Relaxed structures from a DFT study of Co at the coincidence interface of Rh(111) with β-Si3N4(0001)

They can include metastable forms and reference structures, such as a clean host or a free molecule. Learned potentials proposed many of the starting structures, and made any amorphous part.

A periodic cell (CoN96Rh124Si72, net moment 4.1 μB), relaxed in r2SCAN with the first 67 atoms held:
293
Lattice="13.4368 0 0 -6.7184 11.6366 0 0 0 22.7301" pbc="T T T"
Rh 10.272 2.327 1.402
Rh 6.217 4.758 1.366
Rh -0.51 6.887 1.366
Rh 3.595 9.337 1.402
Rh -5.709 11.634 1.366
Rh -0.433 11.614 1.402
Rh -0.466 2.345 1.535
Rh 4.921 2.306 1.535
Rh 8.904 4.659 1.485
Rh 2.261 6.991 1.535
Rh -1.768 9.264 1.485
Rh 6.298 9.356 1.485
Rh 11.728 0.051 1.618
Rh 7.529 2.377 1.618
Rh 0.896 9.215 1.618
Rh 3.647 0.031 1.661
Rh 8.957 0.002 1.681
Rh 2.267 2.318 1.717
Rh -1.8 4.586 1.661
Rh 0.871 4.637 1.717
Rh 3.578 4.687 1.717
Rh -3.114 6.835 1.651
Rh 4.869 7.025 1.661
Rh 7.474 7.039 1.651
Rh -4.362 9.404 1.651
N 11.208 1.064 20.898
N 2.041 1.397 20.892
N 6.912 1.42 20.898
N 4.489 4.951 20.892
N 0.186 5.294 20.892
N 8.804 5.269 20.897
N -2.246 8.872 20.897
N 6.876 9.138 20.897
N 2.033 9.158 20.898
Si 5.164 1.6 20.961
Si -1.199 2.488 20.961
Si 9.484 3.67 20.998
Si -1.53 5.523 21.014
Si 5.545 6.323 21.014
Si 2.751 7.554 20.961
Si 5.152 9.348 20.998
Si -1.201 10.26 20.998
Si -4.018 11.432 21.014
N -2.229 3.908 21.07
N 4.496 7.736 21.07
N -2.269 11.634 21.07
N 2.239 3.881 22.198
N 8.957 0.002 22.286
Si 10.708 0.246 22.33
Si 7.87 1.396 22.33
Si 1.521 2.25 22.301
N -0.155 2.424 22.279
N 4.697 2.535 22.279
Si 4.01 4.075 22.301
Si 1.185 5.318 22.301
N 2.175 6.682 22.279
N -4.48 7.76 22.282
Si 1.574 10 22.33
N 9.006 2.753 22.417
Si 8.342 6.039 22.371
N 6.59 6.101 22.415
N -1.86 6.539 22.415
Si -2.683 8.087 22.371
Si 7.775 9.152 22.371
N 4.597 10.22 22.417
N -0.169 10.305 22.417
N -4.733 10.638 22.415
Rh 6.286 1.534 3.693
Rh 11.618 1.552 3.69
Rh -3.101 8.521 3.749
Rh 2.251 8.559 3.695
Rh 7.61 8.572 3.749
Rh 0.884 1.533 3.764
Rh 3.629 1.555 3.826
Rh 8.955 1.565 3.798
Rh -0.47 3.84 3.829
Rh 4.95 3.88 3.764
Rh 7.604 3.889 3.809
Rh 10.298 3.859 3.805
Rh -1.78 6.194 3.793
Rh 0.883 6.227 3.762
Rh 3.559 6.247 3.827
Rh 6.253 6.203 3.794
Rh 8.927 6.186 3.751
Rh -0.45 8.523 3.809
Rh 4.91 8.551 3.796
Rh -4.472 10.88 3.793
Rh -1.768 10.869 3.807
Rh 0.886 10.855 3.8
Rh 3.593 10.86 3.801
Rh 6.283 10.866 3.812
Rh 2.24 3.884 3.881
Rh -4.478 7.76 5.883
Rh 2.227 0.792 5.953
Rh 4.957 0.788 5.989
Rh 7.622 0.789 5.958
Rh 10.309 0.766 5.959
Rh 12.975 0.785 5.979
Rh 0.875 3.108 6.017
Rh 3.593 3.086 6.015
Rh 6.277 3.09 5.987
Rh 8.966 3.115 5.995
Rh 11.642 3.078 5.994
Rh -0.427 5.441 5.955
Rh 4.924 5.414 5.955
Rh 7.605 5.429 5.967
Rh 10.296 5.435 5.966
Rh 2.254 5.457 6.022
Rh -1.781 7.755 5.969
Rh 0.908 7.77 5.981
Rh 3.563 7.778 5.989
Rh 6.275 7.767 5.961
Rh -5.816 10.096 5.971
Rh -3.128 10.081 5.968
Rh -0.452 10.086 6.002
Rh 2.224 10.081 5.962
Rh 4.941 10.082 5.98
Rh 0.873 0.011 8.133
Rh 3.556 0.03 8.096
Rh 8.959 0.003 8.14
Rh 6.273 4.633 8.14
Rh -1.749 4.67 8.099
Rh 4.919 6.949 8.096
Rh -3.173 7.008 8.133
Rh -0.421 7.002 8.136
Rh 7.651 7.009 8.129
Rh -4.476 9.266 8.133
Rh 6.278 0.045 8.166
Rh 2.228 2.328 8.169
Rh 10.336 2.306 8.163
Rh 7.653 2.374 8.2
Rh 3.591 4.65 8.168
Rh 0.903 4.672 8.168
Rh 8.994 4.674 8.181
Rh -1.815 9.334 8.184
Rh 0.872 9.316 8.239
Rh 3.551 9.298 8.153
Rh 6.265 9.272 8.183
Rh 4.944 11.582 8.195
Rh -0.428 2.325 8.273
Rh 4.922 2.348 8.275
Rh 2.236 6.994 8.309
Rh 6.329 6.21 10.184
Rh -1.823 6.27 10.185
Rh -4.518 10.807 10.178
Rh 9.002 1.565 10.34
Rh 10.474 3.847 10.294
Rh 2.237 3.88 10.3
Rh 4.772 8.393 10.287
Rh 3.545 10.79 10.32
Rh 0.866 10.903 10.339
Rh -1.846 11.024 10.295
Rh 11.634 1.398 10.367
Rh 6.394 1.635 10.372
Rh -0.499 8.579 10.428
Co 2.067 8.641 10.403
Rh 6.258 10.773 10.45
Rh 0.929 1.463 10.512
Rh 3.545 1.707 10.516
Rh -0.3 3.825 10.516
Rh 4.983 3.945 10.518
Rh 7.685 3.93 10.474
Rh 3.456 6.107 10.515
Rh 0.807 6.225 10.501
Rh 8.991 6.211 10.455
Rh 7.601 8.499 10.47
Rh -3.157 8.558 10.474
N 2.076 1.363 12.28
Si 9.309 3.676 12.326
N 4.486 4.996 12.278
N 0.137 5.274 12.278
N 8.617 5.26 12.276
Si -1.585 5.554 12.315
Si 5.582 6.354 12.313
Si 2.807 7.49 12.342
N -2.196 8.72 12.298
N 2.097 9.052 12.308
N 6.962 9.264 12.286
Si 5.253 9.483 12.316
Si -1.151 10.084 12.322
Si -4.029 11.364 12.315
N 11.229 1.211 12.391
N 6.763 1.358 12.393
Si 5.072 1.553 12.371
Si -1.193 2.577 12.367
N 11.074 3.946 12.382
N 4.573 7.831 12.382
N -2.248 11.495 12.383
N 2.233 3.879 13.586
Si 1.572 9.991 13.649
N 2.234 11.622 13.598
Si 10.693 0.238 13.672
Si 7.872 1.375 13.675
Si 1.556 2.277 13.677
Si 3.96 4.088 13.676
Si 1.185 5.269 13.674
Si 8.219 6.156 13.704
N 8.945 7.746 13.663
Si -2.754 7.919 13.716
Si 7.934 9.172 13.711
N -0.177 10.137 13.742
N 4.719 10.284 13.746
N -0.177 2.505 13.77
N 4.627 2.473 13.771
N 8.875 2.818 13.755
N -2.044 6.344 13.784
N 6.503 6.346 13.778
N 2.244 6.663 13.76
N -4.489 10.572 13.782
N 2.006 1.414 15.149
N 4.479 4.908 15.149
N 0.218 5.307 15.15
N 2.019 9.171 15.149
N 11.193 1.038 15.165
N 6.931 1.411 15.167
Si 5.189 1.609 15.185
Si -1.204 2.45 15.184
Si 9.429 3.68 15.175
N 11.186 3.865 15.154
N 8.714 5.289 15.156
Si -1.535 5.473 15.194
Si 5.501 6.341 15.192
Si 2.72 7.566 15.178
N 4.468 7.765 15.153
N -2.239 8.782 15.162
N 6.936 9.187 15.161
Si 5.186 9.377 15.172
Si -1.195 10.199 15.169
Si -3.983 11.448 15.192
N -2.232 11.631 15.15
Si 10.701 0.189 16.596
Si 7.915 1.412 16.598
Si 1.527 2.265 16.593
N -0.224 2.439 16.62
N 4.711 2.464 16.621
N 8.937 2.847 16.625
N 2.235 3.877 16.578
Si 3.985 4.068 16.594
Si 1.195 5.296 16.593
Si 8.243 6.145 16.602
N -2.01 6.338 16.633
N 6.49 6.321 16.63
N 2.221 6.726 16.616
N 8.953 7.755 16.602
Si -2.735 7.945 16.608
Si 7.914 9.175 16.605
Si 1.53 10.025 16.585
N -0.223 10.191 16.618
N 4.712 10.223 16.622
N -4.494 10.606 16.633
N 2.236 11.633 16.584
N 11.209 1.024 18.043
N 1.999 1.407 18.04
N 6.94 1.436 18.045
N 4.495 4.907 18.039
N 0.216 5.32 18.04
N 8.719 5.288 18.047
N -2.226 8.787 18.048
N 1.999 9.171 18.037
N 6.934 9.195 18.049
Si 5.186 1.607 18.062
Si -1.204 2.459 18.061
Si 9.447 3.686 18.073
N 11.194 3.88 18.086
Si -1.536 5.491 18.086
Si 5.521 6.338 18.084
Si 2.729 7.567 18.058
N 4.478 7.756 18.084
Si 5.183 9.365 18.072
Si -1.201 10.217 18.07
Si -3.993 11.44 18.084
N -2.243 11.633 18.084
N 8.957 0 19.506
Si 10.705 0.183 19.48
Si 7.924 1.423 19.48
Si 1.523 2.268 19.475
N -0.227 2.451 19.493
N 4.707 2.458 19.494
N 8.96 2.843 19.524
N 2.238 3.88 19.489
Si 3.991 4.066 19.476
Si 1.2 5.305 19.475
Si 8.257 6.144 19.491
N 6.507 6.317 19.531
N -2.009 6.357 19.532
N 2.233 6.729 19.493
N 8.956 7.758 19.513
Si -2.733 7.959 19.493
Si 7.908 9.171 19.492
Si 1.522 10.03 19.476
N -0.226 10.218 19.521
N 4.697 10.211 19.523
N -4.503 10.599 19.533

A periodic cell (CoN96Rh124Si72, net moment 2.2 μB), relaxed in r2SCAN with the first 67 atoms held:
293
Lattice="13.4368 0 0 -6.7184 11.6366 0 0 0 22.7301" pbc="T T T"
Rh 10.272 2.327 1.402
Rh 6.217 4.758 1.366
Rh -0.51 6.887 1.366
Rh 3.595 9.337 1.402
Rh -5.709 11.634 1.366
Rh -0.433 11.614 1.402
Rh -0.466 2.345 1.535
Rh 4.921 2.306 1.535
Rh 8.904 4.659 1.485
Rh 2.261 6.991 1.535
Rh -1.768 9.264 1.485
Rh 6.298 9.356 1.485
Rh 11.728 0.051 1.618
Rh 7.529 2.377 1.618
Rh 0.896 9.215 1.618
Rh 3.647 0.031 1.661
Rh 8.957 0.002 1.681
Rh 2.267 2.318 1.717
Rh -1.8 4.586 1.661
Rh 0.871 4.637 1.717
Rh 3.578 4.687 1.717
Rh -3.114 6.835 1.651
Rh 4.869 7.025 1.661
Rh 7.474 7.039 1.651
Rh -4.362 9.404 1.651
N 11.208 1.064 20.898
N 2.041 1.397 20.892
N 6.912 1.42 20.898
N 4.489 4.951 20.892
N 0.186 5.294 20.892
N 8.804 5.269 20.897
N -2.246 8.872 20.897
N 6.876 9.138 20.897
N 2.033 9.158 20.898
Si 5.164 1.6 20.961
Si -1.199 2.488 20.961
Si 9.484 3.67 20.998
Si -1.53 5.523 21.014
Si 5.545 6.323 21.014
Si 2.751 7.554 20.961
Si 5.152 9.348 20.998
Si -1.201 10.26 20.998
Si -4.018 11.432 21.014
N -2.229 3.908 21.07
N 4.496 7.736 21.07
N -2.269 11.634 21.07
N 2.239 3.881 22.198
N 8.957 0.002 22.286
Si 10.708 0.246 22.33
Si 7.87 1.396 22.33
Si 1.521 2.25 22.301
N -0.155 2.424 22.279
N 4.697 2.535 22.279
Si 4.01 4.075 22.301
Si 1.185 5.318 22.301
N 2.175 6.682 22.279
N -4.48 7.76 22.282
Si 1.574 10 22.33
N 9.006 2.753 22.417
Si 8.342 6.039 22.371
N 6.59 6.101 22.415
N -1.86 6.539 22.415
Si -2.683 8.087 22.371
Si 7.775 9.152 22.371
N 4.597 10.22 22.417
N -0.169 10.305 22.417
N -4.733 10.638 22.415
Rh 6.284 1.533 3.691
Rh 11.617 1.552 3.689
Rh -3.103 8.52 3.749
Rh 2.25 8.558 3.692
Rh 7.608 8.572 3.75
Rh 0.881 1.532 3.76
Rh 3.629 1.556 3.822
Rh 8.955 1.564 3.798
Rh -0.47 3.838 3.827
Rh 4.95 3.879 3.762
Rh 7.603 3.888 3.808
Rh 10.296 3.858 3.804
Rh -1.78 6.192 3.794
Rh 0.882 6.227 3.758
Rh 3.557 6.246 3.825
Rh 6.25 6.203 3.796
Rh 8.926 6.186 3.75
Rh -0.45 8.522 3.809
Rh 4.908 8.551 3.797
Rh -4.473 10.881 3.796
Rh -1.772 10.869 3.804
Rh 0.883 10.855 3.798
Rh 3.593 10.859 3.803
Rh 6.281 10.866 3.811
Rh 2.239 3.878 3.881
Rh 2.223 0.785 5.942
Rh -0.436 5.441 5.943
Rh 4.927 5.414 5.944
Rh 8.955 7.759 5.883
Rh 4.95 0.791 5.987
Rh 7.62 0.79 5.956
Rh 10.307 0.766 5.958
Rh 12.973 0.781 5.978
Rh 0.875 3.106 6.022
Rh 3.589 3.086 6.022
Rh 6.274 3.09 5.981
Rh 8.966 3.114 5.995
Rh 11.643 3.077 5.992
Rh 2.25 5.446 6.018
Rh 7.604 5.427 5.967
Rh 10.293 5.433 5.965
Rh -1.786 7.754 5.967
Rh 0.902 7.768 5.98
Rh 3.561 7.772 5.989
Rh 6.273 7.766 5.962
Rh -5.822 10.094 5.971
Rh -3.134 10.08 5.966
Rh -0.461 10.088 5.995
Rh 2.222 10.083 5.958
Rh 4.929 10.075 5.995
Rh 0.874 0.012 8.135
Rh 3.55 0.033 8.097
Rh 8.957 0.001 8.136
Rh 6.27 4.629 8.138
Rh -1.748 4.667 8.101
Rh 4.915 6.941 8.098
Rh -3.177 7.003 8.132
Rh -0.431 6.995 8.136
Rh 7.65 7.006 8.127
Rh -4.48 9.265 8.133
Rh 6.271 0.045 8.158
Rh 2.226 2.327 8.179
Rh 10.338 2.307 8.161
Rh 7.649 2.372 8.196
Rh 3.587 4.646 8.173
Rh 0.902 4.666 8.175
Rh 8.991 4.673 8.18
Rh -1.827 9.331 8.179
Rh 0.836 9.316 8.197
Rh 3.543 9.287 8.159
Rh 6.266 9.271 8.179
Rh 4.946 11.585 8.194
Rh -0.427 2.325 8.277
Rh 4.917 2.345 8.279
Rh 2.226 6.965 8.274
Co 2.244 3.878 10.209
Rh 6.334 6.202 10.18
Rh -1.823 6.266 10.182
Rh -4.514 10.81 10.179
Rh 9.005 1.558 10.329
Rh 10.48 3.841 10.293
Rh 4.807 8.402 10.294
Rh 3.563 10.816 10.33
Rh 0.868 10.9 10.327
Rh -1.846 11.027 10.293
Rh 11.644 1.408 10.366
Rh 6.396 1.626 10.369
Rh 2.112 8.6 10.367
Rh 6.261 10.774 10.449
Rh 0.928 1.474 10.502
Rh 3.52 1.739 10.535
Rh -0.247 3.832 10.535
Rh 4.971 3.944 10.497
Rh 7.692 3.918 10.465
Rh 3.447 6.059 10.535
Rh 0.814 6.209 10.494
Rh 8.991 6.214 10.457
Rh 7.598 8.498 10.469
Rh -3.159 8.56 10.468
Rh -0.521 8.584 10.451
N 2.088 1.374 12.272
Si 9.315 3.687 12.326
N 4.477 4.997 12.27
N 0.149 5.256 12.269
N 8.634 5.272 12.28
Si -1.576 5.551 12.31
Si 5.596 6.343 12.31
N -2.173 8.72 12.287
N 6.969 9.269 12.287
Si 5.258 9.481 12.326
Si -1.136 10.097 12.326
Si -4.022 11.369 12.312
N 11.236 1.211 12.391
N 6.768 1.364 12.392
Si 5.077 1.56 12.369
Si -1.185 2.577 12.369
N 11.082 3.945 12.381
Si 2.826 7.495 12.369
N 4.595 7.822 12.38
N 2.151 9.058 12.39
N -2.242 11.5 12.381
N 2.239 3.877 13.596
N 2.239 11.635 13.614
Si 10.699 0.242 13.676
Si 7.877 1.385 13.676
Si 1.562 2.279 13.677
Si 3.961 4.09 13.676
Si 1.193 5.262 13.676
Si 8.231 6.163 13.706
N 8.957 7.753 13.661
Si -2.74 7.922 13.71
Si 7.943 9.177 13.711
Si 1.579 10.007 13.675
N -0.171 2.503 13.772
N 4.634 2.477 13.771
N 8.878 2.827 13.753
N -2.03 6.347 13.779
N 6.512 6.339 13.778
N 2.253 6.652 13.771
N -0.172 10.151 13.752
N 4.731 10.29 13.752
N -4.484 10.579 13.78
N 2.01 1.416 15.15
N 4.484 4.91 15.148
N 0.222 5.307 15.149
N 11.198 1.041 15.168
N 6.934 1.418 15.168
Si 5.193 1.613 15.185
Si -1.199 2.452 15.185
Si 9.434 3.684 15.175
N 11.191 3.867 15.154
N 8.724 5.295 15.159
Si -1.529 5.475 15.192
Si 5.506 6.342 15.191
Si 2.722 7.569 15.185
N 4.472 7.767 15.152
N -2.232 8.785 15.16
N 2.021 9.174 15.168
N 6.942 9.188 15.161
Si 5.192 9.38 15.175
Si -1.191 10.205 15.175
Si -3.979 11.452 15.193
N -2.228 11.635 15.153
N 8.957 0 16.591
Si 10.703 0.192 16.598
Si 7.918 1.416 16.599
Si 1.53 2.268 16.594
N -0.221 2.442 16.622
N 4.713 2.467 16.621
N 8.94 2.85 16.625
N 2.239 3.878 16.581
Si 3.988 4.07 16.594
Si 1.198 5.297 16.594
Si 8.247 6.148 16.604
N -2.006 6.341 16.631
N 6.493 6.323 16.631
N 2.224 6.727 16.621
N -4.48 7.757 16.602
Si -2.731 7.947 16.605
Si 7.918 9.176 16.606
Si 1.532 10.028 16.598
N -0.222 10.196 16.624
N 4.716 10.226 16.624
N -4.49 10.608 16.632
N 11.211 1.026 18.045
N 2.001 1.408 18.04
N 6.942 1.439 18.046
N 4.497 4.908 18.039
N 0.218 5.321 18.04
N 8.722 5.29 18.048
N -2.224 8.788 18.048
N 2 9.172 18.045
N 6.937 9.196 18.049
Si 5.188 1.609 18.062
Si -1.202 2.461 18.062
Si 9.45 3.688 18.073
N -2.241 3.881 18.086
Si -1.534 5.493 18.085
Si 5.523 6.339 18.084
Si 2.73 7.568 18.062
N 4.48 7.757 18.085
Si 5.185 9.367 18.073
Si -1.201 10.22 18.073
Si -3.991 11.442 18.085
N -2.242 11.635 18.086
N 8.957 0.001 19.509
Si 10.706 0.184 19.481
Si 7.925 1.424 19.481
Si 1.524 2.268 19.476
N -0.226 2.452 19.494
N 4.708 2.459 19.494
N 8.961 2.844 19.524
N 2.239 3.88 19.49
Si 3.992 4.067 19.476
Si 1.2 5.305 19.476
Si 8.258 6.145 19.492
N 6.508 6.319 19.532
N -2.008 6.358 19.532
N 2.234 6.728 19.494
N -4.48 7.759 19.512
Si -2.733 7.96 19.492
Si 7.909 9.171 19.492
Si 1.523 10.032 19.48
N -0.226 10.22 19.523
N 4.698 10.212 19.523
N -4.503 10.6 19.533

A periodic cell (CoN96Rh124Si72, net moment 4.8 μB), relaxed in r2SCAN with the first 67 atoms held:
293
Lattice="13.4368 0 0 -6.7184 11.6366 0 0 0 22.7301" pbc="T T T"
Rh 10.272 2.327 1.402
Rh 6.217 4.758 1.366
Rh -0.51 6.887 1.366
Rh 3.595 9.337 1.402
Rh -5.709 11.634 1.366
Rh -0.433 11.614 1.402
Rh -0.466 2.345 1.535
Rh 4.921 2.306 1.535
Rh 8.904 4.659 1.485
Rh 2.261 6.991 1.535
Rh -1.768 9.264 1.485
Rh 6.298 9.356 1.485
Rh 11.728 0.051 1.618
Rh 7.529 2.377 1.618
Rh 0.896 9.215 1.618
Rh 3.647 0.031 1.661
Rh 8.957 0.002 1.681
Rh 2.267 2.318 1.717
Rh -1.8 4.586 1.661
Rh 0.871 4.637 1.717
Rh 3.578 4.687 1.717
Rh -3.114 6.835 1.651
Rh 4.869 7.025 1.661
Rh 7.474 7.039 1.651
Rh -4.362 9.404 1.651
N 11.208 1.064 20.898
N 2.041 1.397 20.892
N 6.912 1.42 20.898
N 4.489 4.951 20.892
N 0.186 5.294 20.892
N 8.804 5.269 20.897
N -2.246 8.872 20.897
N 6.876 9.138 20.897
N 2.033 9.158 20.898
Si 5.164 1.6 20.961
Si -1.199 2.488 20.961
Si 9.484 3.67 20.998
Si -1.53 5.523 21.014
Si 5.545 6.323 21.014
Si 2.751 7.554 20.961
Si 5.152 9.348 20.998
Si -1.201 10.26 20.998
Si -4.018 11.432 21.014
N -2.229 3.908 21.07
N 4.496 7.736 21.07
N -2.269 11.634 21.07
N 2.239 3.881 22.198
N 8.957 0.002 22.286
Si 10.708 0.246 22.33
Si 7.87 1.396 22.33
Si 1.521 2.25 22.301
N -0.155 2.424 22.279
N 4.697 2.535 22.279
Si 4.01 4.075 22.301
Si 1.185 5.318 22.301
N 2.175 6.682 22.279
N -4.48 7.76 22.282
Si 1.574 10 22.33
N 9.006 2.753 22.417
Si 8.342 6.039 22.371
N 6.59 6.101 22.415
N -1.86 6.539 22.415
Si -2.683 8.087 22.371
Si 7.775 9.152 22.371
N 4.597 10.22 22.417
N -0.169 10.305 22.417
N -4.733 10.638 22.415
Rh 6.279 1.535 3.688
Rh 11.622 1.556 3.686
Rh 8.926 6.185 3.75
Rh -3.102 8.52 3.749
Rh 2.251 8.553 3.689
Rh 7.608 8.573 3.75
Rh 0.881 1.532 3.762
Rh 3.628 1.554 3.824
Rh 8.955 1.559 3.805
Rh -0.471 3.839 3.827
Rh 4.949 3.879 3.763
Rh 7.604 3.885 3.809
Rh 10.295 3.857 3.806
Rh -1.782 6.194 3.791
Rh 0.882 6.228 3.76
Rh 3.558 6.248 3.825
Rh 6.253 6.203 3.793
Rh -0.45 8.524 3.81
Rh 4.908 8.553 3.799
Rh -4.474 10.878 3.791
Rh -1.771 10.869 3.806
Rh 0.888 10.858 3.806
Rh 3.588 10.861 3.81
Rh 6.279 10.866 3.811
Rh 2.239 3.877 3.875
Rh 2.222 0.791 5.945
Rh -0.428 5.438 5.946
Rh 4.921 5.41 5.947
Rh 8.955 7.759 5.883
Rh 4.954 0.787 5.987
Rh 7.628 0.786 5.972
Rh 10.3 0.759 5.974
Rh 12.968 0.782 5.978
Rh 0.871 3.105 6.013
Rh 3.592 3.082 6.013
Rh 6.276 3.085 5.981
Rh 8.966 3.108 5.999
Rh 11.638 3.075 5.992
Rh 7.604 5.425 5.966
Rh 10.293 5.431 5.966
Rh 2.251 5.45 6.009
Rh -1.784 7.754 5.966
Rh 0.906 7.773 5.979
Rh 3.562 7.778 5.99
Rh 6.271 7.765 5.962
Rh -5.824 10.095 5.969
Rh -3.133 10.081 5.966
Rh -0.457 10.091 5.998
Rh 2.22 10.093 5.974
Rh 4.925 10.077 5.998
Rh 0.877 0.009 8.129
Rh 3.542 0.027 8.094
Co 8.957 -0.001 8.139
Rh 6.27 4.634 8.134
Rh -1.748 4.676 8.099
Rh 4.924 6.936 8.096
Rh -3.176 7.005 8.134
Rh -0.435 6.993 8.131
Rh 7.651 7.006 8.129
Rh -4.481 9.264 8.134
Rh 6.29 0.046 8.157
Rh 2.228 2.326 8.164
Rh 10.329 2.289 8.16
Rh 7.655 2.357 8.194
Rh 3.587 4.646 8.158
Rh 0.901 4.665 8.16
Rh 8.993 4.668 8.185
Rh -1.823 9.335 8.185
Rh 0.844 9.329 8.195
Rh 3.534 9.304 8.158
Rh 6.26 9.272 8.185
Rh 4.93 11.586 8.192
Rh -0.431 2.322 8.268
Rh 4.922 2.341 8.269
Rh 2.228 6.969 8.266
Rh 6.34 6.199 10.185
Rh -1.823 6.271 10.187
Rh -4.52 10.806 10.184
Rh 9.002 1.527 10.299
Rh 10.466 3.846 10.294
Rh 2.242 3.877 10.293
Rh 4.817 8.409 10.295
Rh 3.54 10.833 10.3
Rh 0.895 10.911 10.297
Rh -1.845 11.016 10.293
Rh 11.639 1.408 10.359
Rh 6.4 1.621 10.361
Rh -0.518 8.582 10.448
Rh 2.115 8.606 10.358
Rh 6.261 10.779 10.442
Rh 0.93 1.468 10.509
Rh 3.549 1.702 10.511
Rh -0.298 3.829 10.51
Rh 4.981 3.946 10.507
Rh 7.69 3.916 10.46
Rh 3.468 6.099 10.513
Rh 0.808 6.213 10.503
Rh 8.991 6.208 10.456
Rh 7.593 8.501 10.471
Rh -3.155 8.565 10.469
N 2.077 1.363 12.279
Si 9.312 3.698 12.327
N 4.492 4.994 12.275
N 0.144 5.272 12.276
N 8.635 5.281 12.286
Si -1.579 5.554 12.316
Si 5.599 6.345 12.314
N -2.181 8.717 12.293
N 6.975 9.263 12.294
Si 5.268 9.479 12.326
Si -1.144 10.09 12.326
Si -4.023 11.367 12.316
N 11.238 1.207 12.387
N 6.771 1.368 12.388
Si 5.08 1.557 12.366
Si -1.19 2.577 12.366
N 11.08 3.946 12.382
Si 2.827 7.499 12.366
N 4.596 7.823 12.382
N 2.145 9.057 12.386
N -2.242 11.499 12.381
N 2.238 3.877 13.585
N 2.239 11.635 13.608
Si 10.699 0.242 13.673
Si 7.876 1.386 13.674
Si 1.558 2.276 13.676
N 8.878 2.829 13.749
Si 3.964 4.089 13.675
Si 1.192 5.267 13.675
Si 8.231 6.166 13.713
N 8.957 7.754 13.671
Si -2.742 7.921 13.716
Si 7.945 9.176 13.717
Si 1.578 10.006 13.672
N -0.173 10.151 13.748
N 4.731 10.29 13.748
N -0.174 2.507 13.769
N 4.632 2.474 13.769
N -2.035 6.346 13.784
N 6.513 6.343 13.783
N 2.257 6.653 13.768
N -4.481 10.577 13.785
N 4.484 4.909 15.149
N 0.223 5.308 15.15
N 4.49 -0.001 15.154
N 11.198 1.041 15.166
N 2.008 1.417 15.15
N 6.934 1.419 15.166
Si 5.192 1.613 15.184
Si -1.2 2.452 15.184
Si 9.434 3.684 15.175
N 11.19 3.868 15.155
N 8.723 5.294 15.162
Si -1.53 5.475 15.195
Si 5.505 6.343 15.193
Si 2.723 7.569 15.184
N 4.472 7.768 15.153
N -2.231 8.785 15.164
N 2.021 9.175 15.165
N 6.942 9.189 15.165
Si 5.192 9.381 15.174
Si -1.191 10.206 15.174
Si -3.979 11.452 15.195
N 8.957 0 16.588
Si 10.703 0.192 16.597
Si 7.917 1.416 16.597
Si 1.529 2.268 16.594
N -0.221 2.442 16.621
N 4.713 2.467 16.62
N 8.94 2.85 16.624
N 2.239 3.879 16.579
Si 3.988 4.07 16.594
Si 1.198 5.298 16.594
Si 8.247 6.148 16.606
N -2.006 6.341 16.633
N 6.493 6.323 16.633
N 2.224 6.728 16.62
N -4.48 7.757 16.605
Si -2.731 7.947 16.608
Si 7.918 9.177 16.608
Si 1.532 10.028 16.596
N -0.221 10.197 16.623
N 4.715 10.226 16.623
N -4.49 10.609 16.634
N 11.211 1.026 18.044
N 2.001 1.409 18.04
N 6.942 1.439 18.045
N 4.497 4.908 18.039
N 0.218 5.321 18.04
N 8.721 5.289 18.049
N -2.224 8.789 18.05
N 2 9.172 18.044
N 4.477 -0.001 18.086
Si 5.188 1.609 18.062
Si -1.202 2.46 18.062
Si 9.449 3.687 18.073
N -2.241 3.881 18.086
Si -1.534 5.493 18.086
Si 5.522 6.339 18.085
Si 2.73 7.569 18.061
N 4.48 7.758 18.086
N 6.936 9.197 18.05
Si 5.185 9.367 18.073
Si -1.2 10.22 18.072
Si -3.991 11.442 18.086
N 8.957 0.001 19.508
Si 10.706 0.184 19.48
Si 7.925 1.424 19.48
Si 1.523 2.269 19.476
N -0.226 2.452 19.494
N 4.708 2.459 19.494
N 8.961 2.844 19.524
N 2.239 3.88 19.49
Si 3.992 4.066 19.476
Si 1.201 5.305 19.476
Si 8.257 6.145 19.492
N 6.508 6.319 19.532
N -2.008 6.358 19.532
N 2.234 6.729 19.494
N -4.48 7.759 19.514
Si -2.733 7.96 19.493
Si 7.909 9.171 19.493
Si 1.523 10.032 19.48
N -0.225 10.22 19.523
N 4.698 10.213 19.523
N -4.503 10.6 19.533
